Relaxed crystal structures

Cd2InAsS2 (Imm2), relaxed in HSE06:
{"group": "Imm2", "cell": {"a": 4.236, "b": 12.65, "c": 5.952}, "sites": [["In", "2a", 0, 0, 0], ["As", "2b", 0, 0.5, 0.7477], ["Cd", "4d", 0, 0.333, 0.0045], ["S", "4d", 0, 0.1651, 0.7571]]}

Cd2InAsS2 (Pmn21), relaxed in HSE06:
{"group": "Pmn2_1", "cell": {"a": 4.231, "b": 12.616, "c": 5.958}, "sites": [["In", "2a", 0, 0.083, 0], ["As", "2a", 0, 0.9114, 0.7543], ["Cd", "2a", 0, 0.7475, 0.0244], ["Cd", "2a", 0, 0.4173, 0.0399], ["S", "2a", 0, 0.2555, 0.7762], ["S", "2a", 0, 0.5793, 0.7819]]}

AgInGaAsS2 (Imm2), relaxed in HSE06:
{"group": "Imm2", "cell": {"a": 4.002, "b": 4.028, "c": 17.954}, "sites": [["Ag", "2a", 0, 0, 0], ["In", "2a", 0, 0, 0.6722], ["Ga", "2a", 0, 0, 0.3406], ["As", "2b", 0, 0.5, 0.2637], ["S", "2b", 0, 0.5, 0.5908], ["S", "2b", 0, 0.5, 0.9113]]}

LiIn2AsS2 (I-4m2), relaxed in HSE06:
{"group": "I-4m2", "cell": {"a": 4.141, "c": 17.22}, "sites": [["Li", "2a", 0, 0, 0], ["In", "4e", 0, 0, 0.3413], ["As", "2c", 0, 0.5, 0.25], ["S", "4f", 0, 0.5, 0.5762]]}

Cd2InSbS2 (Imm2), relaxed in HSE06:
{"group": "Imm2", "cell": {"a": 4.39, "b": 12.927, "c": 6.049}, "sites": [["In", "2a", 0, 0, 0], ["Sb", "2b", 0, 0.5, 0.7721], ["Cd", "4d", 0, 0.3251, 0.0368], ["S", "4d", 0, 0.1668, 0.7754]]}

LiHg2InS4 (I-42m), relaxed in HSE06:
{"group": "I-42m", "cell": {"a": 5.829, "c": 11.46}, "sites": [["Li", "2a", 0, 0, 0], ["In", "2b", 0, 0, 0.5], ["Hg", "4d", 0, 0.5, 0.25], ["S", "8i", 0.2484, 0.2484, 0.1178]]}

Cd2InAsS2 (Cmc21), relaxed in HSE06:
{"group": "Cmc2_1", "cell": {"a": 12.656, "b": 7.298, "c": 6.903}, "sites": [["Cd", "8b", 0.1676, 0.3331, 0], ["In", "4a", 0, 0.1627, 0.4885], ["S", "8b", 0.1647, 0.3316, 0.376], ["As", "4a", 0, 0.1714, 0.8639]]}

Cd2InAsS2 (Cmc21), relaxed in HSE06:
{"group": "Cmc2_1", "cell": {"a": 4.226, "b": 21.851, "c": 6.897}, "sites": [["Cd", "4a", 0, 0.1096, 0], ["Cd", "4a", 0, 0.4439, 0.0113], ["In", "4a", 0, 0.7786, -0.0183], ["S", "4a", 0, 0.1093, 0.3778], ["S", "4a", 0, 0.447, 0.3823], ["As", "4a", 0, 0.7788, 0.3595]]}

HgCd3In2As2S4 (P1), relaxed in HSE06:
{"group": "P1", "cell": {"a": 7.315, "b": 7.301, "c": 6.916, "alpha": 89.94, "beta": 89.98, "gamma": 60.03}, "sites": [["Hg", "1a", 0.8345, 0.5007, 0], ["Cd", "1a", 0.4904, 0.1885, 0.0086], ["Cd", "1a", 0.1625, 0.5243, 0.5067], ["Cd", "1a", 0.4978, 0.8591, 0.5068], ["In", "1a", 0.8347, 0.1895, 0.4888], ["In", "1a", 0.1655, 0.8557, 0.9949], ["S", "1a", 0.8303, 0.5226, 0.382], ["S", "1a", 0.5004, 0.1923, 0.382], ["S", "1a", 0.1646, 0.5261, 0.8814], ["S", "1a", 0.4947, 0.8551, 0.8814], ["As", "1a", 0.8248, 0.1814, 0.8651], ["As", "1a", 0.1689, 0.8536, 0.3695]]}

HgCd3In2As2S4 (P1), relaxed in HSEsol:
{"group": "P1", "cell": {"a": 7.227, "b": 7.219, "c": 6.836, "alpha": 89.92, "beta": 89.98, "gamma": 59.97}, "sites": [["Hg", "1a", 0.8345, 0.5007, 0], ["Cd", "1a", 0.4908, 0.1851, 0.0086], ["Cd", "1a", 0.1634, 0.5208, 0.5066], ["Cd", "1a", 0.4997, 0.8562, 0.5066], ["In", "1a", 0.8355, 0.1866, 0.4885], ["In", "1a", 0.1657, 0.8524, 0.994], ["S", "1a", 0.8313, 0.5207, 0.3808], ["S", "1a", 0.5004, 0.1894, 0.3813], ["S", "1a", 0.1647, 0.5218, 0.8807], ["S", "1a", 0.4966, 0.8517, 0.8807], ["As", "1a", 0.8245, 0.18, 0.8654], ["As", "1a", 0.171, 0.8497, 0.3696]]}

HgCd3In2As2S4 (Pm), relaxed in HSE06:
{"group": "Pm", "cell": {"a": 5.963, "b": 4.237, "c": 12.623, "beta": 90.05}, "sites": [["In", "1a", 0, 0, 0.083], ["In", "1b", 0.4903, 0.5, 0.9109], ["As", "1a", 0.7455, 0, 0.9137], ["As", "1b", 0.2537, 0.5, 0.0854], ["Hg", "1a", 0.0074, 0, 0.7527], ["Cd", "1b", 0.5232, 0.5, 0.2502], ["Cd", "1a", 0.039, 0, 0.4166], ["Cd", "1b", 0.5384, 0.5, 0.5794], ["S", "1a", 0.7744, 0, 0.2538], ["S", "1b", 0.2726, 0.5, 0.7399], ["S", "1a", 0.7788, 0, 0.5763], ["S", "1b", 0.2798, 0.5, 0.4172]]}

HgCd3In2As2S4 (Pmn21), relaxed in HSE06:
{"group": "Pmn2_1", "cell": {"a": 4.232, "b": 25.239, "c": 5.97}, "sites": [["In", "2a", 0, 0.042, -0.0077], ["In", "2a", 0, 0.869, 0], ["As", "2a", 0, 0.955, 0.7493], ["As", "2a", 0, 0.1293, 0.7537], ["Hg", "2a", 0, 0.2101, 0.0144], ["Cd", "2a", 0, 0.7032, 0.0441], ["Cd", "2a", 0, 0.3783, 0.0437], ["Cd", "2a", 0, 0.5408, 0.043], ["S", "2a", 0, 0.7842, 0.7795], ["S", "2a", 0, 0.2976, 0.7855], ["S", "2a", 0, 0.6222, 0.7866], ["S", "2a", 0, 0.4595, 0.7867]]}
